Relaxed point defects in Cd3SeS2 (Cmc21)

Each is one defect in a periodic cell, named by the atoms that it adds and removes. Nearby atoms may have rearranged, and its site needn't be the most stable one. Unless it was free, the lattice is the bulk crystal's, which may come from another functional.

One S vacancy (Cd24S15Se8, charge +2), relaxed in r2SCAN:
47
Lattice="0 7.3108 -6.867 0 7.3108 6.867 12.6693 0 0" pbc="T T T"
Se 0.043 9.791 -4.356
Se 6.334 6.007 -4.294
S 2.112 6.058 -4.29
S 10.529 6.141 -4.27
S 8.507 9.809 -4.323
Cd 12.609 4.904 -3.523
Cd 10.551 8.543 -3.45
Cd 4.147 4.848 -3.397
Cd 8.556 4.799 -3.406
Cd 6.859 8.303 -3.296
Cd 1.662 8.205 -3.175
S 2.084 1.162 -0.913
Se 6.392 1.207 -0.875
S 8.476 4.878 -0.867
Se 12.655 4.906 -0.877
S 10.537 8.51 -0.905
S 10.531 1.192 -0.847
S 4.203 4.908 -0.842
S 2.115 8.514 -0.772
Se 6.333 8.561 -0.792
S 4.205 12.182 -0.776
S 8.485 12.162 -0.824
Se 12.652 12.202 -0.823
Cd 4.165 2.449 -0.66
Cd 12.646 2.381 -0.153
Cd 6.366 6 -0.084
Cd 12.612 9.687 -0.056
Cd 6.379 13.311 -0.066
Cd 8.543 2.509 -0.01
Cd 2.132 6.09 0.04
Cd 10.495 6.146 0.023
Cd 8.564 9.786 0.043
Cd 2.132 13.431 0.039
Cd 4.151 9.782 0.057
Cd 10.492 13.45 0.062
Se 6.389 6.044 2.564
S 2.09 6.09 2.575
S 10.536 6.087 2.561
S 4.204 9.744 2.62
Se 12.594 9.719 2.571
S 8.501 9.753 2.572
Cd 6.397 8.601 3.306
Cd 12.628 4.97 3.428
Cd 2.082 8.513 3.371
Cd 8.56 4.844 3.53
Cd 10.469 8.439 3.486
Cd 4.181 5.427 3.685

One S vacancy (Cd24S15Se8, charge -2), relaxed in r2SCAN:
47
Lattice="0 7.3108 -6.867 0 7.3108 6.867 12.6693 0 0" pbc="T T T"
S 10.543 6.086 -4.288
S 2.167 6.177 -4.279
Se 0.011 9.696 -4.289
S 8.464 9.761 -4.262
Se 6.269 6.358 -4.168
Cd 2.64 8.812 -4.029
Cd 0.068 4.957 -3.541
Cd 4.188 4.866 -3.384
Cd 8.403 4.958 -3.407
Cd 10.492 8.498 -3.408
Cd 6.012 9.155 -3.378
S 2.228 8.503 -1.133
S 1.977 1.115 -1.012
S 10.465 1.21 -0.867
Se 0.026 4.906 -0.87
Se 12.653 12.181 -0.916
S 4.212 4.697 -0.808
S 8.463 4.85 -0.836
S 10.531 8.528 -0.835
S 4.2 12.161 -0.802
S 8.416 12.186 -0.806
Se 6.134 1.316 -0.737
Se 6.351 8.478 -0.743
Cd 0.119 9.611 -0.219
Cd 12.631 2.348 -0.08
Cd 8.4 2.439 0.049
Cd 6.289 5.95 -0.003
Cd 10.502 6.122 0.025
Cd 2.272 6.173 -0.031
Cd 4.141 9.751 0.041
Cd 2.161 13.42 0.031
Cd 6.276 13.394 0.035
Cd 10.496 13.425 0.013
Cd 8.479 9.783 0.094
Cd 3.797 2.388 0.464
S 2.38 5.879 2.534
Se 0.048 9.711 2.476
S 10.593 6.13 2.593
S 4.165 9.763 2.6
Se 6.337 6.065 2.652
S 8.41 9.818 2.664
Cd 0.123 4.948 3.26
Cd 2.183 8.297 3.348
Cd 10.512 8.556 3.43
Cd 4.504 4.184 3.503
Cd 8.54 4.845 3.47
Cd 6.27 8.589 3.458

One S vacancy (Cd24S15Se8, charge -1, atomic moments summing to 0.5 μB), relaxed in r2SCAN:
47
Lattice="0 7.3108 -6.867 0 7.3108 6.867 12.6693 0 0" pbc="T T T"
S 10.545 6.099 -4.286
S 2.215 6.221 -4.289
Se 0.065 9.69 -4.277
S 8.409 9.753 -4.257
Se 6.266 6.279 -4.223
Cd 2.635 8.796 -3.79
Cd 0.084 5.001 -3.548
Cd 5.988 8.973 -3.497
Cd 4.177 4.846 -3.354
Cd 8.429 4.918 -3.418
Cd 10.489 8.51 -3.414
S 2.211 8.513 -1.084
S 2.074 1.156 -0.886
S 10.495 1.229 -0.865
Se 0.027 4.916 -0.877
S 4.203 12.111 -0.912
Se 12.663 12.198 -0.892
S 4.209 4.732 -0.78
S 8.459 4.863 -0.849
Se 6.324 8.52 -0.832
S 10.535 8.542 -0.844
S 8.436 12.191 -0.825
Se 6.173 1.289 -0.736
Cd 0.093 9.634 -0.171
Cd 12.648 2.37 -0.073
Cd 8.434 2.46 0.048
Cd 6.306 5.996 -0.031
Cd 10.502 6.134 0.014
Cd 2.24 6.172 -0.008
Cd 6.272 13.34 -0.029
Cd 2.198 13.389 0.015
Cd 10.498 13.447 0.017
Cd 4.14 9.753 0.063
Cd 8.473 9.786 0.062
Cd 3.939 2.415 0.446
Se 0.07 9.731 2.521
S 2.318 5.93 2.564
Se 6.274 5.993 2.635
S 10.57 6.131 2.585
S 4.179 9.755 2.612
S 8.394 9.779 2.635
Cd 0.073 4.942 3.289
Cd 4.299 4.236 3.367
Cd 2.197 8.35 3.444
Cd 10.515 8.562 3.427
Cd 8.525 4.849 3.461
Cd 6.268 8.543 3.451

One Se vacancy (Cd24S16Se7, charge +2), relaxed in r2SCAN:
47
Lattice="0 7.3108 -6.867 0 7.3108 6.867 12.6693 0 0" pbc="T T T"
S 2.119 6.073 -4.29
Se 6.332 6.116 -4.276
S 10.546 6.074 -4.288
S 4.179 9.809 -4.327
S 8.492 9.807 -4.328
Cd 6.335 8.665 -3.57
Cd 12.668 4.952 -3.451
Cd 4.197 4.811 -3.418
Cd 8.466 4.812 -3.419
Cd 2.672 8.218 -3.205
Cd 10.002 8.22 -3.204
S 2.165 1.176 -0.875
Se 6.336 1.228 -0.854
S 10.507 1.177 -0.875
S 4.209 4.866 -0.874
S 8.463 4.869 -0.875
Se 6.337 8.546 -0.917
Cd 0.002 2.363 -0.752
Se 0 4.935 -0.79
S 2.145 8.516 -0.804
S 10.53 8.52 -0.805
Se 0 12.181 -0.809
S 4.215 12.171 -0.822
S 8.459 12.173 -0.824
Cd 6.335 6.029 -0.1
Cd 6.337 13.339 -0.05
Cd 4.184 2.488 -0.022
Cd 8.488 2.491 -0.023
Cd 2.223 6.108 0.044
Cd 10.447 6.111 0.044
Cd 0.005 9.648 -0.046
Cd 4.215 9.793 0.038
Cd 8.459 9.796 0.037
Cd 2.196 13.42 0.031
Cd 10.475 13.424 0.033
Se 6.337 6.053 2.548
S 2.182 6.096 2.583
S 10.489 6.096 2.583
Se 0 9.709 2.63
S 4.252 9.765 2.567
S 8.418 9.766 2.565
Cd 2.264 8.508 3.416
Cd 10.404 8.509 3.415
Cd 6.335 8.555 3.371
Cd 8.462 4.848 3.527
Cd 4.21 4.851 3.529
Cd 0.001 5.521 3.562

One Se vacancy (Cd24S16Se7, charge -2), relaxed in r2SCAN:
47
Lattice="0 7.3108 -6.867 0 7.3108 6.867 12.6693 0 0" pbc="T T T"
Se 6.333 6.046 -4.297
S 10.549 6.126 -4.277
S 8.501 9.75 -4.313
S 4.257 9.77 -4.273
S 2.036 6.403 -4.155
Cd 10.964 8.75 -4.066
Cd 0.018 4.972 -3.453
Cd 6.38 8.601 -3.515
Cd 8.554 4.809 -3.435
Cd 4.034 4.995 -3.405
Cd 1.831 9.117 -3.366
S 10.627 8.49 -1.141
S 10.396 1.134 -0.988
Se 6.248 1.246 -0.89
S 8.49 4.883 -0.87
S 8.449 12.136 -0.915
Se 0.028 4.692 -0.772
S 4.188 4.875 -0.841
S 2.12 8.478 -0.801
Se 6.31 8.576 -0.837
S 4.14 12.201 -0.805
Se 12.654 12.205 -0.826
S 1.933 1.284 -0.698
Cd 6.338 6.023 -0.086
Cd 8.632 9.704 -0.115
Cd 12.636 9.654 -0.059
Cd 6.333 13.315 -0.103
Cd 4.058 2.468 0.049
Cd 8.464 2.462 -0.005
Cd 10.609 6.161 -0.023
Cd 10.468 13.422 0.029
Cd 2.116 6.105 0.091
Cd 4.094 9.791 0.089
Cd 2.097 13.502 0.152
Cd 12.342 2.239 0.523
S 10.813 5.888 2.535
S 8.511 9.723 2.478
S 2.165 6.134 2.647
Se 6.404 6.108 2.586
Se 12.627 9.733 2.601
S 4.119 9.84 2.663
Cd 6.321 8.679 3.303
Cd 0.471 4.22 3.413
Cd 8.653 4.855 3.368
Cd 10.501 8.284 3.362
Cd 4.206 4.854 3.468
Cd 2.088 8.498 3.602

One Se vacancy (Cd24S16Se7, charge -1, atomic moments summing to 0.5 μB), relaxed in r2SCAN:
47
Lattice="0 7.3108 -6.867 0 7.3108 6.867 12.6693 0 0" pbc="T T T"
Se 6.339 6.062 -4.295
S 10.611 6.175 -4.292
S 8.532 9.747 -4.299
S 4.182 9.769 -4.27
S 2.036 6.337 -4.21
Cd 10.93 8.747 -3.823
Cd 6.355 8.617 -3.521
Cd 1.81 8.936 -3.464
Cd 0.023 4.943 -3.43
Cd 4.061 4.949 -3.422
Cd 8.578 4.861 -3.446
S 10.61 8.506 -1.104
S 10.504 1.171 -0.857
Se 6.282 1.268 -0.884
S 4.186 4.882 -0.855
S 8.497 4.89 -0.877
S 2.1 8.505 -0.878
Se 0.008 12.149 -0.933
S 8.467 12.16 -0.891
Se 6.32 8.589 -0.845
S 4.167 12.2 -0.823
S 1.951 1.266 -0.694
Se 0.022 4.724 -0.748
Cd 6.34 6.034 -0.101
Cd 8.606 9.735 -0.063
Cd 6.34 13.341 -0.099
Cd 4.082 2.48 0.039
Cd 8.486 2.48 0.005
Cd 10.578 6.164 -0.008
Cd 12.641 9.65 -0.04
Cd 10.525 13.389 0.008
Cd 2.137 6.136 0.067
Cd 4.095 9.79 0.058
Cd 2.107 13.455 0.086
Cd 12.455 2.288 0.528
S 8.544 9.741 2.529
S 10.76 5.927 2.563
S 2.086 6.049 2.631
Se 6.38 6.11 2.576
Se 12.651 9.722 2.606
S 4.107 9.794 2.639
Cd 0.2 4.28 3.25
Cd 6.332 8.688 3.304
Cd 8.6 4.853 3.395
Cd 4.186 4.861 3.457
Cd 10.535 8.34 3.464
Cd 2.09 8.439 3.595

One interstitial S atom (Cd24S17Se8, charge -2), loosely relaxed in r2SCAN:
49
Lattice="0 7.3108 -6.867 0 7.3108 6.867 12.6693 0 0" pbc="T T T"
Se 6.457 6.004 -4.387
S 10.387 5.998 -4.379
S 2.132 6.147 -4.413
S 8.47 9.744 -4.305
S 4.468 9.539 -4.096
Se 12.352 9.461 -4.049
Cd 12.628 5.084 -3.619
Cd 4.199 4.992 -3.477
Cd 2.153 8.588 -3.531
Cd 8.486 4.664 -3.355
Cd 6.523 8.434 -3.36
Cd 10.254 8.264 -3.255
S 4.291 4.935 -0.97
Se 12.573 4.977 -1.012
S 4.191 12.129 -0.994
Se 12.665 12.165 -0.997
S 2.136 8.435 -0.921
S 8.461 12.184 -0.869
S 2.127 1.2 -0.827
Se 6.237 1.288 -0.838
S 10.648 1.25 -0.828
S 8.467 4.792 -0.814
Se 6.387 8.538 -0.723
S 10.457 8.494 -0.727
Cd 0.029 9.634 -0.194
Cd 6.274 13.351 -0.187
Cd 2.168 13.404 -0.12
Cd 10.539 13.457 -0.062
Cd 8.513 2.357 0.003
Cd 6.36 5.988 -0.026
Cd 4.104 9.766 -0.049
Cd 10.48 6.086 0.079
Cd 8.504 9.848 0.143
Cd 0.128 2.511 0.157
Cd 4.041 2.597 0.213
Cd 2.165 6.06 0.166
S 2.058 3.824 1.475
S 4.287 9.918 2.504
Se 12.6 9.864 2.474
Se 6.281 5.983 2.625
S 10.629 6.029 2.62
S 2.164 6.675 2.744
S 8.47 9.599 2.673
Cd 0.267 4.876 3.148
Cd 3.902 4.777 3.243
Cd 8.536 4.815 3.441
Cd 6.239 8.528 3.373
Cd 10.619 8.433 3.492
Cd 2.176 8.972 3.569

One interstitial S atom (Cd24S17Se8, charge -1, atomic moments summing to 0.7 μB), loosely relaxed in r2SCAN:
49
Lattice="0 7.3108 -6.867 0 7.3108 6.867 12.6693 0 0" pbc="T T T"
Se 6.438 6.007 -4.358
S 10.427 5.983 -4.381
S 2.151 6.105 -4.385
S 8.497 9.739 -4.308
Se 12.453 9.44 -4.133
S 4.428 9.575 -4.118
Cd 12.646 5.025 -3.633
Cd 2.198 8.5 -3.46
Cd 8.494 4.68 -3.371
Cd 4.21 4.943 -3.447
Cd 6.514 8.457 -3.405
Cd 10.3 8.263 -3.314
Se 12.578 4.982 -1.019
Se 0.009 12.186 -0.954
S 4.241 4.934 -0.919
S 2.141 8.486 -0.887
S 4.196 12.153 -0.925
S 8.457 12.188 -0.874
S 2.102 1.246 -0.833
S 10.591 1.241 -0.849
Se 6.221 1.297 -0.829
S 8.456 4.812 -0.832
Se 6.384 8.536 -0.768
S 10.479 8.513 -0.791
Cd 0.012 9.655 -0.168
Cd 6.301 13.369 -0.155
Cd 2.175 13.444 -0.081
Cd 10.52 13.455 -0.057
Cd 8.481 2.39 0.001
Cd 6.352 6 -0.036
Cd 10.465 6.113 0.044
Cd 4.15 9.776 -0.025
Cd 0.029 2.502 0.053
Cd 2.137 6.11 0.088
Cd 8.504 9.839 0.101
Cd 4.025 2.61 0.212
S 1.941 3.901 1.571
Se 12.629 9.795 2.493
S 4.3 9.879 2.525
Se 6.308 5.997 2.612
S 10.603 6.04 2.588
S 8.473 9.621 2.634
S 2.221 6.544 2.708
Cd 0.152 4.894 3.236
Cd 4.021 4.766 3.359
Cd 8.531 4.808 3.444
Cd 6.283 8.529 3.39
Cd 10.577 8.433 3.475
Cd 2.21 8.896 3.534

One interstitial Se atom (Cd24S16Se9, charge -2), loosely relaxed in r2SCAN:
49
Lattice="0 7.3108 -6.867 0 7.3108 6.867 12.6693 0 0" pbc="T T T"
S 10.374 5.945 -4.381
Se 6.471 5.959 -4.385
S 2.135 6.143 -4.414
S 8.474 9.71 -4.306
S 4.519 9.5 -4.098
Se 12.298 9.415 -4.035
Cd 12.633 5.08 -3.616
Cd 2.152 8.601 -3.566
Cd 4.197 4.99 -3.476
Cd 6.549 8.381 -3.354
Cd 8.487 4.609 -3.35
Cd 10.226 8.197 -3.24
S 4.281 4.902 -0.971
Se 12.591 4.937 -1.011
S 4.197 12.108 -0.979
Se 12.668 12.142 -0.975
Se 6.258 1.235 -0.862
S 2.135 8.436 -0.948
S 8.463 12.138 -0.875
S 2.126 1.185 -0.827
S 10.619 1.203 -0.846
S 8.47 4.76 -0.813
Se 6.38 8.499 -0.719
S 10.45 8.451 -0.716
Cd 0.017 9.602 -0.196
Cd 6.291 13.307 -0.177
Cd 2.176 13.395 -0.122
Cd 10.528 13.416 -0.056
Cd 8.505 2.333 0.011
Cd 6.354 5.946 -0.037
Cd 4.105 9.74 -0.046
Cd 10.498 6.04 0.074
Cd 8.497 9.806 0.141
Cd 0.06 2.429 0.152
Cd 4.109 2.53 0.196
Cd 2.176 6.095 0.163
Se 2.05 3.774 1.528
S 4.288 9.914 2.502
Se 12.595 9.855 2.469
Se 6.296 5.958 2.615
S 10.619 6.006 2.618
S 2.182 6.692 2.749
S 8.464 9.556 2.666
Cd 0.238 4.892 3.195
Cd 3.942 4.775 3.279
Cd 6.225 8.5 3.347
Cd 8.537 4.775 3.439
Cd 10.62 8.411 3.47
Cd 2.174 8.978 3.575

One interstitial Se atom (Cd24S16Se9, charge -1, atomic moments summing to 0.7 μB), relaxed in r2SCAN:
49
Lattice="0 7.3108 -6.867 0 7.3108 6.867 12.6693 0 0" pbc="T T T"
Se 12.509 8.204 -4.704
S 10.281 5.871 -4.269
S 2.379 5.987 -4.311
Se 6.411 6.047 -4.319
S 8.567 9.784 -4.295
S 4.44 9.657 -4.209
Cd 0.022 5.216 -3.699
Cd 2.244 8.474 -3.457
Cd 6.529 8.534 -3.467
Cd 8.365 4.606 -3.313
Cd 4.325 4.8 -3.322
Cd 10.354 8.31 -3.322
Se 12.629 4.97 -1.052
S 10.526 1.251 -0.952
S 2.173 1.244 -0.911
S 2.133 8.47 -0.908
S 4.183 12.154 -0.916
S 8.499 12.197 -0.853
Se 6.305 1.221 -0.831
S 8.443 4.839 -0.788
S 4.201 4.852 -0.786
Se 6.361 8.522 -0.826
S 10.53 8.556 -0.818
Se 12.66 12.264 -0.84
Cd 0.01 2.431 -0.122
Cd 0.057 9.695 -0.133
Cd 6.313 13.29 -0.113
Cd 8.501 2.426 0.018
Cd 6.323 6.01 -0.006
Cd 10.515 6.129 -0.016
Cd 4.137 9.769 -0.038
Cd 8.493 9.826 0.043
Cd 2.206 13.492 0.027
Cd 4.13 2.471 0.144
Cd 2.095 6.04 0.108
Cd 10.504 13.54 0.091
Se 1.306 3.464 2.077
S 10.551 6.142 2.542
S 4.365 9.807 2.508
Se -0.001 9.889 2.515
Se 6.314 5.945 2.626
S 2.29 6.496 2.604
S 8.414 9.61 2.57
Cd 4.013 4.765 3.389
Cd 0.093 5.293 3.422
Cd 6.307 8.446 3.39
Cd 10.564 8.547 3.384
Cd 2.237 8.845 3.448
Cd 8.559 4.85 3.48

One interstitial Cd atom (Cd25S16Se8, charge +2), relaxed in r2SCAN:
49
Lattice="0 7.3108 -6.867 0 7.3108 6.867 12.6693 0 0" pbc="T T T"
S 4.123 9.836 -4.368
Se 0.04 9.77 -4.332
S 8.473 9.794 -4.291
S 2.154 6.081 -4.238
Se 6.32 6.084 -4.246
S 10.595 6.096 -4.245
Cd 0.037 4.907 -3.471
Cd 6.363 8.61 -3.536
Cd 8.523 4.852 -3.418
Cd 2.176 8.424 -3.358
Cd 10.401 8.446 -3.388
Cd 4.177 4.82 -3.349
S 10.432 1.143 -0.894
Se 6.517 1.151 -0.919
S 8.496 4.907 -0.874
S 10.593 8.508 -0.873
Se 6.32 8.559 -0.899
S 2.154 8.735 -0.86
S 2.163 1.251 -0.817
S 4.144 4.837 -0.765
Se 0.121 4.86 -0.768
S 8.494 12.14 -0.845
S 4.23 12.229 -0.804
Se 0.026 12.273 -0.786
Cd 12.519 2.215 -0.21
Cd 4.414 2.333 -0.137
Cd 6.345 6.031 -0.107
Cd 2.219 6.433 -0.054
Cd 8.539 2.562 0.041
Cd 10.538 6.125 0.023
Cd 8.531 9.746 -0.014
Cd 12.629 9.754 -0.033
Cd 6.398 13.281 -0.016
Cd 4.253 9.861 0.084
Cd 10.472 13.412 0.081
Cd 2.211 13.471 0.086
Cd 2.086 3.722 1.229
Se 6.382 6.083 2.536
S 8.485 9.802 2.527
S 2.146 6.048 2.563
S 10.527 6.116 2.559
Se 0.006 9.696 2.614
S 4.23 9.751 2.624
Cd 6.4 8.607 3.297
Cd 10.452 8.498 3.42
Cd 8.523 4.863 3.492
Cd 12.576 5.024 3.484
Cd 2.192 8.537 3.479
Cd 4.297 4.917 3.56

Cd in place of one S atom (Cd25S15Se8, charge +4), relaxed in r2SCAN:
48
Lattice="0 7.3108 -6.867 0 7.3108 6.867 12.6693 0 0" pbc="T T T"
Se 0.032 9.841 -4.379
Se 6.305 5.905 -4.337
S 2.141 5.961 -4.33
S 10.528 6.153 -4.319
S 8.54 9.827 -4.348
Cd 12.576 4.879 -3.575
Cd 6.983 8.189 -3.473
Cd 10.567 8.537 -3.489
Cd 8.592 4.774 -3.449
Cd 1.552 8.115 -3.365
Cd 4.15 4.93 -3.231
Cd 4.204 9.738 -2.118
S 10.529 8.49 -0.953
S 10.54 1.236 -0.921
S 8.463 4.897 -0.922
Se 12.661 4.946 -0.937
S 2.224 8.606 -0.902
Se 6.247 8.618 -0.896
S 4.18 12.016 -0.908
S 8.494 12.186 -0.873
Se 12.612 12.217 -0.873
S 2.077 1.142 -0.784
Se 6.399 1.17 -0.741
S 4.189 4.909 -0.712
Cd 4.17 2.431 -0.608
Cd 12.624 2.429 -0.174
Cd 6.376 5.982 -0.11
Cd 12.569 9.721 -0.147
Cd 6.374 13.243 -0.114
Cd 8.578 2.538 -0.034
Cd 2.1 6.113 0.009
Cd 10.488 6.136 -0.013
Cd 8.622 9.84 -0.024
Cd 2.081 13.373 0
Cd 10.476 13.521 0.023
Cd 4.07 9.754 0.704
Se 6.453 6.103 2.531
S 10.532 6.109 2.509
S 2.044 6.167 2.54
S 8.503 9.747 2.49
Se 12.625 9.716 2.473
S 4.221 9.705 3.085
Cd 12.598 5.014 3.396
Cd 10.49 8.458 3.416
Cd 8.605 4.848 3.498
Cd 4.19 5.621 3.534
Cd 1.946 8.494 3.55
Cd 6.55 8.577 3.482

Cd in place of one S atom (Cd25S15Se8, charge -2), loosely relaxed in r2SCAN:
48
Lattice="0 7.3108 -6.867 0 7.3108 6.867 12.6693 0 0" pbc="T T T"
Se 12.646 9.727 -4.357
Se 6.505 5.994 -4.291
S 10.555 6.028 -4.284
S 8.668 9.722 -4.299
S 2.176 6.498 -4.186
Cd 4.157 4.992 -3.598
Cd 0.15 5.126 -3.526
Cd 10.597 8.409 -3.403
Cd 8.562 4.689 -3.348
Cd 6.537 8.516 -3.33
Cd 2.35 9.196 -3.226
Se 6.401 1.191 -1.097
S 4.186 4.931 -1.066
S 2.05 1.185 -1.028
S 10.55 1.173 -0.852
Se 12.643 4.912 -0.879
S 10.586 8.497 -0.851
S 8.498 12.133 -0.877
Se 0.052 12.228 -0.89
S 8.446 4.816 -0.802
S 2.144 8.499 -0.733
Se 6.385 8.438 -0.631
S 4.197 12.256 -0.583
Cd 4.123 2.471 -0.238
Cd 0.013 2.371 -0.135
Cd 0.025 9.706 -0.06
Cd 6.421 13.405 -0.067
Cd 8.468 2.392 0.035
Cd 2.206 6.058 -0.001
Cd 10.466 6.114 0.043
Cd 8.555 9.767 0.043
Cd 10.518 13.399 0.023
Cd 6.259 5.877 0.064
Cd 4.194 9.791 0.075
Cd 2.142 13.574 0.166
Cd 4.716 2.599 2.3
S 1.984 6.158 2.53
S 10.402 6.116 2.59
S 8.453 9.647 2.577
S 4.222 9.787 2.63
Se 12.621 9.878 2.581
Se 5.985 5.696 2.696
Cd 6.305 8.323 3.125
Cd 12.542 4.941 3.286
Cd 2.115 8.541 3.307
Cd 8.356 4.778 3.427
Cd 10.522 8.5 3.474
Cd 3.441 4.49 3.871

Cd in place of one S atom (Cd25S15Se8, charge -4), loosely relaxed in r2SCAN:
48
Lattice="0 7.3108 -6.867 0 7.3108 6.867 12.6693 0 0" pbc="T T T"
S 1.984 5.764 -4.273
Se 6.412 5.922 -4.332
S 10.501 6.173 -4.287
S 8.367 9.703 -4.312
Se 0.077 9.595 -4.151
Cd 3.612 10.061 -4.164
Cd 5.894 8.57 -4.147
Cd 4.181 4.792 -3.451
Cd 8.576 4.791 -3.381
Cd 12.48 4.896 -3.366
Cd 10.452 8.599 -3.425
Cd 2.431 8.013 -3.106
Se 6.243 8.647 -1.259
S 4.248 4.784 -0.909
S 8.511 12.129 -0.939
S 10.67 1.198 -0.8
S 8.472 4.882 -0.847
S 10.522 8.493 -0.847
Se 0.047 12.204 -0.787
S 4.196 12.318 -0.777
S 2.384 1.381 -0.674
Se 0.03 4.871 -0.728
S 2.037 8.382 -0.552
Cd 6.285 6.185 -0.28
Cd 4.112 9.824 -0.16
Cd 8.382 9.701 -0.13
Cd 6.406 13.323 -0.109
Cd 8.616 2.482 0.038
Cd 12.62 9.668 0.029
Cd 10.5 13.404 0.019
Cd 0.141 2.329 0.079
Cd 10.509 6.123 0.078
Cd 2.184 13.596 0.104
Cd 4.781 2.437 0.266
Cd 2.299 5.972 0.26
Se 6.348 6.189 2.391
S 8.614 9.789 2.433
S 4.217 9.74 2.456
S 10.512 6.004 2.628
S 1.867 6.424 2.731
Se 12.556 9.721 2.688
Cd 6.432 8.7 3.093
Cd 0.016 4.824 3.406
Cd 8.374 4.795 3.36
Cd 4.038 5.185 3.456
Cd 10.447 8.377 3.522
Cd 2.179 8.747 3.657
Se 6.661 8.45 5.705

Cd in place of one S atom (Cd25S15Se8, charge +1, atomic moments summing to 0.4 μB), relaxed in r2SCAN:
48
Lattice="0 7.3108 -6.867 0 7.3108 6.867 12.6693 0 0" pbc="T T T"
Cd 4.234 9.753 -4.351
S 2.125 6.092 -4.299
Se 6.363 6.1 -4.285
S 10.547 6.118 -4.286
Se 0.027 9.765 -4.342
S 8.491 9.773 -4.31
Cd 4.187 4.839 -3.474
Cd 12.647 4.92 -3.511
Cd 8.539 4.837 -3.392
Cd 10.525 8.508 -3.437
Cd 6.587 8.507 -3.275
Cd 1.842 8.31 -3.217
S 2.049 1.153 -0.998
Se 6.33 1.244 -0.918
S 4.21 4.902 -0.946
S 8.484 4.862 -0.851
Se 12.666 4.903 -0.862
S 10.537 8.508 -0.891
Se 12.656 12.197 -0.854
S 10.523 1.2 -0.84
S 2.117 8.509 -0.764
S 8.477 12.166 -0.841
Se 6.38 8.529 -0.693
S 4.209 12.211 -0.714
Cd 12.665 2.362 -0.151
Cd 4.068 2.467 -0.237
Cd 6.339 5.955 -0.09
Cd 12.62 9.687 -0.066
Cd 6.393 13.378 -0.065
Cd 8.49 2.47 -0.009
Cd 2.189 6.069 0.015
Cd 10.499 6.139 0.031
Cd 4.176 9.784 0.016
Cd 10.495 13.443 0.036
Cd 2.116 13.472 0.026
Cd 8.576 9.804 0.071
S 2.153 6.046 2.562
Se 6.363 6.023 2.566
S 10.542 6.104 2.575
S 4.2 9.746 2.563
Se 12.622 9.724 2.564
S 8.481 9.77 2.602
Cd 2.13 8.483 3.335
Cd 6.353 8.591 3.294
Cd 12.659 4.972 3.385
Cd 8.548 4.828 3.496
Cd 10.477 8.473 3.487
Cd 4.198 5.152 3.687

Cd in place of one S atom (Cd25S15Se8, charge +3, atomic moments summing to 0.5 μB), relaxed in r2SCAN:
48
Lattice="0 7.3108 -6.867 0 7.3108 6.867 12.6693 0 0" pbc="T T T"
Se 12.659 9.808 -4.354
S 2.131 6.027 -4.317
Se 6.314 5.975 -4.311
S 10.526 6.129 -4.31
S 8.527 9.81 -4.323
Cd 12.604 4.906 -3.553
Cd 6.777 8.336 -3.468
Cd 8.563 4.798 -3.426
Cd 1.748 8.262 -3.376
Cd 10.538 8.498 -3.443
Cd 4.144 4.919 -3.292
Cd 4.236 9.74 -2.435
S 10.536 1.226 -0.896
S 8.469 4.891 -0.892
Se 12.666 4.93 -0.91
S 10.538 8.505 -0.908
S 2.225 8.594 -0.855
S 8.485 12.179 -0.855
Se 12.633 12.212 -0.86
S 2.08 1.146 -0.81
Se 6.39 1.178 -0.761
S 4.192 4.915 -0.757
Se 6.253 8.616 -0.829
S 4.194 12.025 -0.845
Cd 4.165 2.444 -0.595
Cd 12.632 2.413 -0.146
Cd 6.374 5.999 -0.099
Cd 12.621 9.704 -0.124
Cd 6.357 13.252 -0.091
Cd 8.564 2.526 -0.012
Cd 2.111 6.136 0.01
Cd 10.498 6.138 0.006
Cd 8.591 9.821 0.008
Cd 2.122 13.375 0.007
Cd 10.484 13.496 0.027
Cd 4.13 9.755 0.534
S 2.064 6.13 2.549
Se 6.414 6.073 2.549
S 10.531 6.115 2.536
Se 12.633 9.724 2.507
S 8.479 9.754 2.533
S 4.209 9.726 2.96
Cd 12.608 4.989 3.395
Cd 10.486 8.476 3.434
Cd 6.478 8.568 3.449
Cd 8.585 4.848 3.502
Cd 4.172 5.354 3.517
Cd 2.002 8.481 3.507

Cd in place of one S atom (Cd25S15Se8, charge -1, atomic moments summing to 0.5 μB), relaxed in r2SCAN:
48
Lattice="0 7.3108 -6.867 0 7.3108 6.867 12.6693 0 0" pbc="T T T"
Se 6.453 5.958 -4.299
S 10.541 6.048 -4.291
S 8.645 9.743 -4.3
Se 12.657 9.742 -4.336
S 2.183 6.491 -4.153
Cd 4.121 4.95 -3.541
Cd 0.128 5.136 -3.516
Cd 8.561 4.697 -3.373
Cd 10.594 8.429 -3.403
Cd 6.587 8.451 -3.434
Cd 2.352 9.14 -3.211
S 2.1 1.205 -0.961
S 4.176 4.895 -1.006
S 10.571 1.182 -0.859
Se 12.641 4.914 -0.871
S 10.581 8.506 -0.854
S 8.5 12.132 -0.891
Se 0.056 12.231 -0.869
S 8.45 4.829 -0.827
S 2.132 8.494 -0.716
Se 6.345 8.469 -0.748
S 4.176 12.246 -0.57
Cd 4.26 2.405 -0.323
Cd 0.023 2.382 -0.117
Cd 6.411 13.352 -0.078
Cd 8.512 2.421 0.028
Cd 6.276 5.916 0.013
Cd 2.185 6.065 0.027
Cd 10.469 6.123 0.036
Cd 0.014 9.708 -0.037
Cd 8.531 9.755 0.001
Cd 10.515 13.407 0.015
Cd 4.17 9.785 0.101
Cd 2.134 13.572 0.198
Cd 4.72 2.686 2.287
S 8.437 9.653 2.539
Se 5.98 5.707 2.644
S 10.4 6.133 2.583
S 1.976 6.16 2.564
Se 12.633 9.881 2.604
S 4.226 9.763 2.65
Cd 6.315 8.318 3.131
Cd 12.522 4.955 3.312
Cd 8.351 4.824 3.416
Cd 2.11 8.536 3.363
Cd 10.51 8.52 3.464
Cd 3.38 4.482 3.914
Se 6.486 8.452 5.767
